Relaxed structures from a DFT study of the reaction SbH3(g) → SbH2* + H* (dissociative adsorption; SbH2 goes to the Ge atom and H to the Si atom) at the two atoms of one dimer (bare Si and bare Ge) on otherwise H-covered Si(001)-2×1

They can include metastable forms and reference structures, such as a clean host or a free molecule. Learned potentials proposed many of the starting structures, and made any amorphous part.

A slab (GeH49SbSi111), relaxed in r2SCAN+rVV10 with the first 64 atoms held:
162
Lattice="15.3748 0 0 0 15.3748 0 0 0 25" pbc="T T F"
H 1.922 0.789 6
H 5.766 0.789 6
H 9.609 0.789 6
H 13.453 0.789 6
H 1.922 3.055 6
H 5.766 3.055 6
H 9.609 3.055 6
H 13.453 3.055 6
H 1.922 4.633 6
H 5.766 4.633 6
H 9.609 4.633 6
H 13.453 4.633 6
H 1.922 6.899 6
H 5.766 6.899 6
H 9.609 6.899 6
H 13.453 6.899 6
H 1.922 8.476 6
H 5.766 8.476 6
H 9.609 8.476 6
H 13.453 8.476 6
H 1.922 10.742 6
H 5.766 10.742 6
H 9.609 10.742 6
H 13.453 10.742 6
H 1.922 12.32 6
H 5.766 12.32 6
H 9.609 12.32 6
H 13.453 12.32 6
H 1.922 14.586 6
H 5.766 14.586 6
H 9.609 14.586 6
H 13.453 14.586 6
Si 1.922 1.922 6.968
Si 5.766 1.922 6.968
Si 9.609 1.922 6.968
Si 13.453 1.922 6.968
Si 1.922 5.766 6.968
Si 5.766 5.766 6.968
Si 9.609 5.766 6.968
Si 13.453 5.766 6.968
Si 1.922 9.609 6.968
Si 5.766 9.609 6.968
Si 9.609 9.609 6.968
Si 13.453 9.609 6.968
Si 1.922 13.453 6.968
Si 5.766 13.453 6.968
Si 9.609 13.453 6.968
Si 13.453 13.453 6.968
Si 0 1.922 8.327
Si 3.844 1.922 8.327
Si 7.687 1.922 8.327
Si 11.531 1.922 8.327
Si 0 5.766 8.327
Si 3.844 5.766 8.327
Si 7.687 5.766 8.327
Si 11.531 5.766 8.327
Si 0 9.609 8.327
Si 3.844 9.609 8.327
Si 7.687 9.609 8.327
Si 11.531 9.609 8.327
Si 0 13.453 8.327
Si 3.844 13.453 8.327
Si 7.687 13.453 8.327
Si 11.531 13.453 8.327
Si 3.877 0 9.685
Si 7.656 0 9.684
Si 11.564 0 9.684
Si 15.341 0 9.683
Si 3.874 3.843 9.683
Si 7.657 3.843 9.683
Si 11.566 3.843 9.683
Si 15.338 3.844 9.685
Si 3.874 7.688 9.683
Si 7.661 7.688 9.684
Si 11.568 7.687 9.684
Si 15.338 7.688 9.685
Si 3.874 11.531 9.683
Si 7.656 11.531 9.684
Si 11.565 11.532 9.684
Si 15.337 11.53 9.685
Si 1.921 0.001 10.957
Si 9.61 -0.001 10.96
Si 1.92 3.845 10.957
Si 9.611 3.842 10.957
Si 1.92 7.688 10.957
Si 9.614 7.687 10.96
Si 1.919 11.531 10.957
Si 9.61 11.531 10.957
Si 5.768 -0.001 11.127
Si 13.454 0.001 11.124
Si 5.765 3.84 11.121
Si 13.45 3.85 11.131
Si 5.767 7.688 11.118
Si 13.453 7.687 11.133
Si 5.765 11.534 11.122
Si 13.45 11.525 11.131
Si 1.921 1.923 12.274
Si 9.616 1.921 12.275
Si 1.917 5.767 12.274
Si 9.65 5.763 12.273
Si 1.917 9.61 12.275
Si 9.649 9.61 12.277
Si 1.919 13.454 12.272
Si 9.613 13.451 12.274
Si 5.767 1.922 12.528
Si 13.451 1.922 12.525
Si 5.759 5.767 12.515
Si 13.43 5.768 12.539
Si 5.758 9.608 12.52
Si 13.429 9.606 12.539
Si 5.767 13.452 12.53
Si 13.45 13.453 12.522
Si 7.801 5.736 13.731
Si 7.8 9.635 13.738
Si 0.107 1.923 13.766
Si 3.735 1.922 13.766
Si 7.8 1.919 13.766
Si 11.426 1.925 13.773
Si 0.099 5.767 13.763
Si 3.733 5.765 13.765
Si 11.417 5.836 13.81
Si 11.417 9.536 13.812
Si 0.098 9.609 13.762
Si 3.732 9.613 13.769
Si 11.424 13.45 13.767
Si 0.105 13.454 13.764
Si 3.733 13.455 13.764
Si 7.8 13.45 13.77
Si 8.632 7.684 14.757
Si 0.716 0 14.984
Si 3.124 0.001 14.985
Si 0.714 3.847 14.984
Si 3.122 3.843 14.984
Si 8.435 3.84 14.975
Si 10.842 3.867 14.971
Si 0.707 7.688 14.984
Si 3.115 7.688 14.979
Si 0.709 11.53 14.981
Si 3.116 11.537 14.983
Si 8.437 11.53 14.983
Si 10.848 11.509 14.97
Si 8.412 15.373 14.989
Si 10.82 15.373 14.985
Ge 11.038 7.684 15.391
H 3.66 -0.001 16.379
H 7.874 -0.001 16.382
H 0.185 3.845 16.38
H 3.661 3.847 16.379
H 7.881 3.864 16.366
H 11.332 3.856 16.383
H 0.184 7.687 16.382
H 3.648 7.686 16.378
H 0.181 11.534 16.378
H 3.642 11.547 16.381
H 7.883 11.505 16.373
H 11.355 11.542 16.376
H 0.183 15.373 16.38
H 11.35 15.37 16.382
Sb 7.601 7.649 17.165
H 5.937 7.71 17.498
H 8.021 6.316 18.115
H 8.129 8.879 18.196

A slab (GeH49SbSi111), relaxed in r2SCAN+rVV10 with the first 64 atoms held:
162
Lattice="15.3748 0 0 0 15.3748 0 0 0 25" pbc="T T F"
H 1.922 0.789 6
H 5.766 0.789 6
H 9.609 0.789 6
H 13.453 0.789 6
H 1.922 3.055 6
H 5.766 3.055 6
H 9.609 3.055 6
H 13.453 3.055 6
H 1.922 4.633 6
H 5.766 4.633 6
H 9.609 4.633 6
H 13.453 4.633 6
H 1.922 6.899 6
H 5.766 6.899 6
H 9.609 6.899 6
H 13.453 6.899 6
H 1.922 8.476 6
H 5.766 8.476 6
H 9.609 8.476 6
H 13.453 8.476 6
H 1.922 10.742 6
H 5.766 10.742 6
H 9.609 10.742 6
H 13.453 10.742 6
H 1.922 12.32 6
H 5.766 12.32 6
H 9.609 12.32 6
H 13.453 12.32 6
H 1.922 14.586 6
H 5.766 14.586 6
H 9.609 14.586 6
H 13.453 14.586 6
Si 1.922 1.922 6.968
Si 5.766 1.922 6.968
Si 9.609 1.922 6.968
Si 13.453 1.922 6.968
Si 1.922 5.766 6.968
Si 5.766 5.766 6.968
Si 9.609 5.766 6.968
Si 13.453 5.766 6.968
Si 1.922 9.609 6.968
Si 5.766 9.609 6.968
Si 9.609 9.609 6.968
Si 13.453 9.609 6.968
Si 1.922 13.453 6.968
Si 5.766 13.453 6.968
Si 9.609 13.453 6.968
Si 13.453 13.453 6.968
Si 0 1.922 8.327
Si 3.844 1.922 8.327
Si 7.687 1.922 8.327
Si 11.531 1.922 8.327
Si 0 5.766 8.327
Si 3.844 5.766 8.327
Si 7.687 5.766 8.327
Si 11.531 5.766 8.327
Si 0 9.609 8.327
Si 3.844 9.609 8.327
Si 7.687 9.609 8.327
Si 11.531 9.609 8.327
Si 0 13.453 8.327
Si 3.844 13.453 8.327
Si 7.687 13.453 8.327
Si 11.531 13.453 8.327
Si 3.878 0 9.686
Si 7.655 0 9.685
Si 11.563 0 9.684
Si 15.343 0 9.683
Si 3.877 3.844 9.685
Si 7.655 3.844 9.684
Si 11.566 3.841 9.68
Si 15.34 3.844 9.685
Si 3.875 7.687 9.684
Si 7.66 7.687 9.684
Si 11.569 7.688 9.681
Si 15.339 7.688 9.684
Si 3.875 11.531 9.685
Si 7.654 11.531 9.685
Si 11.562 11.532 9.682
Si 15.337 11.53 9.685
Si 1.922 0 10.959
Si 9.609 -0.001 10.96
Si 1.922 3.844 10.958
Si 9.613 3.838 10.952
Si 1.92 7.688 10.958
Si 9.615 7.687 10.955
Si 1.92 11.532 10.958
Si 9.608 11.532 10.957
Si 5.768 0.001 11.13
Si 13.454 0 11.123
Si 5.766 3.845 11.129
Si 13.449 3.846 11.126
Si 5.767 7.688 11.121
Si 13.453 7.688 11.129
Si 5.764 11.532 11.129
Si 13.447 11.528 11.127
Si 1.922 1.923 12.275
Si 9.613 1.922 12.275
Si 1.918 5.767 12.276
Si 9.656 5.761 12.262
Si 1.914 9.609 12.275
Si 9.644 9.608 12.273
Si 1.921 13.453 12.275
Si 9.612 13.452 12.275
Si 5.769 1.925 12.534
Si 13.451 1.921 12.522
Si 5.766 5.774 12.529
Si 13.426 5.764 12.528
Si 5.761 9.603 12.527
Si 13.421 9.61 12.53
Si 5.768 13.452 12.534
Si 13.45 13.453 12.523
Si 7.824 5.75 13.733
Si 7.807 9.631 13.747
Si 0.106 1.922 13.765
Si 3.735 1.923 13.77
Si 7.803 1.927 13.774
Si 11.426 1.924 13.767
Si 0.089 5.759 13.752
Si 3.731 5.767 13.777
Si 11.417 5.835 13.803
Si 11.412 9.538 13.809
Si 0.085 9.618 13.752
Si 3.727 9.613 13.774
Si 11.424 13.448 13.768
Si 0.105 13.454 13.765
Si 3.734 13.454 13.77
Si 7.802 13.45 13.773
Si 8.673 7.693 14.761
Si 0.714 0.001 14.986
Si 3.123 0.001 14.989
Si 8.414 0.001 14.99
Si 10.822 -0.001 14.984
Si 0.708 3.847 14.984
Si 3.117 3.843 14.991
Si 8.442 3.851 14.982
Si 10.85 3.865 14.967
Si 0.661 7.689 14.967
Si 3.059 7.69 14.967
Si 0.706 11.53 14.984
Si 3.115 11.535 14.991
Si 8.436 11.53 14.989
Si 10.845 11.509 14.971
Ge 11.086 7.683 15.406
H 0.18 0.001 16.38
H 3.657 0.001 16.383
H 7.878 0 16.385
H 11.354 0 16.379
H 0.175 3.848 16.378
H 3.652 3.849 16.386
H 11.361 3.844 16.372
H 7.888 3.887 16.372
H 0.149 7.688 16.369
H 3.533 7.697 16.394
H 8.131 7.725 16.357
H 0.173 11.528 16.378
H 3.651 11.528 16.386
H 7.883 11.506 16.378
H 11.357 11.533 16.374
H 6.024 9.038 16.547
Sb 6.321 7.361 16.708
H 6.824 7.597 18.341

A slab (GeH49SbSi111), relaxed in r2SCAN+rVV10 with the first 64 atoms held:
162
Lattice="15.3748 0 0 0 15.3748 0 0 0 25" pbc="T T F"
H 1.922 0.789 6
H 5.766 0.789 6
H 9.609 0.789 6
H 13.453 0.789 6
H 1.922 3.055 6
H 5.766 3.055 6
H 9.609 3.055 6
H 13.453 3.055 6
H 1.922 4.633 6
H 5.766 4.633 6
H 9.609 4.633 6
H 13.453 4.633 6
H 1.922 6.899 6
H 5.766 6.899 6
H 9.609 6.899 6
H 13.453 6.899 6
H 1.922 8.476 6
H 5.766 8.476 6
H 9.609 8.476 6
H 13.453 8.476 6
H 1.922 10.742 6
H 5.766 10.742 6
H 9.609 10.742 6
H 13.453 10.742 6
H 1.922 12.32 6
H 5.766 12.32 6
H 9.609 12.32 6
H 13.453 12.32 6
H 1.922 14.586 6
H 5.766 14.586 6
H 9.609 14.586 6
H 13.453 14.586 6
Si 1.922 1.922 6.968
Si 5.766 1.922 6.968
Si 9.609 1.922 6.968
Si 13.453 1.922 6.968
Si 1.922 5.766 6.968
Si 5.766 5.766 6.968
Si 9.609 5.766 6.968
Si 13.453 5.766 6.968
Si 1.922 9.609 6.968
Si 5.766 9.609 6.968
Si 9.609 9.609 6.968
Si 13.453 9.609 6.968
Si 1.922 13.453 6.968
Si 5.766 13.453 6.968
Si 9.609 13.453 6.968
Si 13.453 13.453 6.968
Si 0 1.922 8.327
Si 3.844 1.922 8.327
Si 7.687 1.922 8.327
Si 11.531 1.922 8.327
Si 0 5.766 8.327
Si 3.844 5.766 8.327
Si 7.687 5.766 8.327
Si 11.531 5.766 8.327
Si 0 9.609 8.327
Si 3.844 9.609 8.327
Si 7.687 9.609 8.327
Si 11.531 9.609 8.327
Si 0 13.453 8.327
Si 3.844 13.453 8.327
Si 7.687 13.453 8.327
Si 11.531 13.453 8.327
Si 3.877 0 9.683
Si 7.653 0 9.683
Si 11.561 0 9.685
Si 15.341 0 9.685
Si 3.881 3.844 9.686
Si 7.652 3.842 9.683
Si 11.562 3.843 9.684
Si 15.345 3.843 9.683
Si 3.881 7.687 9.684
Si 7.653 7.687 9.686
Si 11.559 7.687 9.683
Si 15.344 7.687 9.684
Si 3.881 11.53 9.686
Si 7.652 11.533 9.683
Si 11.562 11.531 9.684
Si 15.345 11.532 9.683
Si 1.922 0 10.958
Si 9.606 0 10.96
Si 1.924 3.844 10.958
Si 9.607 3.84 10.956
Si 1.925 7.687 10.957
Si 9.609 7.687 10.961
Si 1.924 11.531 10.958
Si 9.606 11.535 10.956
Si 5.765 0 11.126
Si 13.451 0 11.126
Si 5.768 3.849 11.132
Si 13.454 3.839 11.121
Si 5.765 7.687 11.131
Si 13.45 7.687 11.12
Si 5.769 11.526 11.132
Si 13.454 11.535 11.121
Si 1.923 1.922 12.274
Si 9.602 1.921 12.275
Si 1.929 5.766 12.274
Si 9.571 5.761 12.273
Si 1.928 9.609 12.274
Si 9.571 9.614 12.273
Si 1.923 13.453 12.274
Si 9.602 13.453 12.275
Si 5.767 1.922 12.525
Si 13.451 1.922 12.529
Si 5.787 5.769 12.537
Si 13.462 5.765 12.518
Si 5.787 9.606 12.538
Si 13.462 9.61 12.518
Si 5.767 13.452 12.525
Si 13.451 13.453 12.53
Si 11.421 5.706 13.729
Si 11.421 9.668 13.729
Si 0.109 1.921 13.767
Si 3.736 1.922 13.766
Si 7.792 1.93 13.773
Si 11.417 1.915 13.767
Si 0.113 5.764 13.766
Si 3.745 5.767 13.764
Si 7.8 5.851 13.81
Si 7.8 9.524 13.81
Si 0.113 9.611 13.766
Si 3.745 9.608 13.763
Si 7.792 13.445 13.772
Si 0.109 13.453 13.767
Si 3.736 13.453 13.766
Si 11.417 13.46 13.767
Ge 10.553 7.687 14.776
Si 0.719 0 14.987
Si 3.127 0 14.986
Si 8.396 0 14.986
Si 10.804 0 14.989
Si 0.723 3.843 14.985
Si 3.131 3.847 14.984
Si 10.783 3.827 14.982
Si 8.373 3.874 14.974
Si 0.729 7.687 14.979
Si 3.139 7.688 14.986
Si 0.722 11.532 14.985
Si 3.131 11.528 14.984
Si 8.373 11.501 14.974
Si 10.782 11.547 14.982
Si 8.142 7.687 15.311
H 0.183 0 16.381
H 3.66 0 16.381
H 7.867 0 16.383
H 11.344 0 16.382
H 0.187 3.847 16.38
H 3.66 3.845 16.38
H 7.879 3.853 16.385
H 11.339 3.858 16.371
H 0.185 7.687 16.373
H 3.662 7.688 16.384
H 0.187 11.528 16.38
H 3.661 11.531 16.38
H 7.878 11.521 16.385
H 11.339 11.515 16.371
Sb 11.485 7.692 17.331
H 13.103 7.698 17.854
H 10.92 6.419 18.289
H 10.914 8.968 18.28
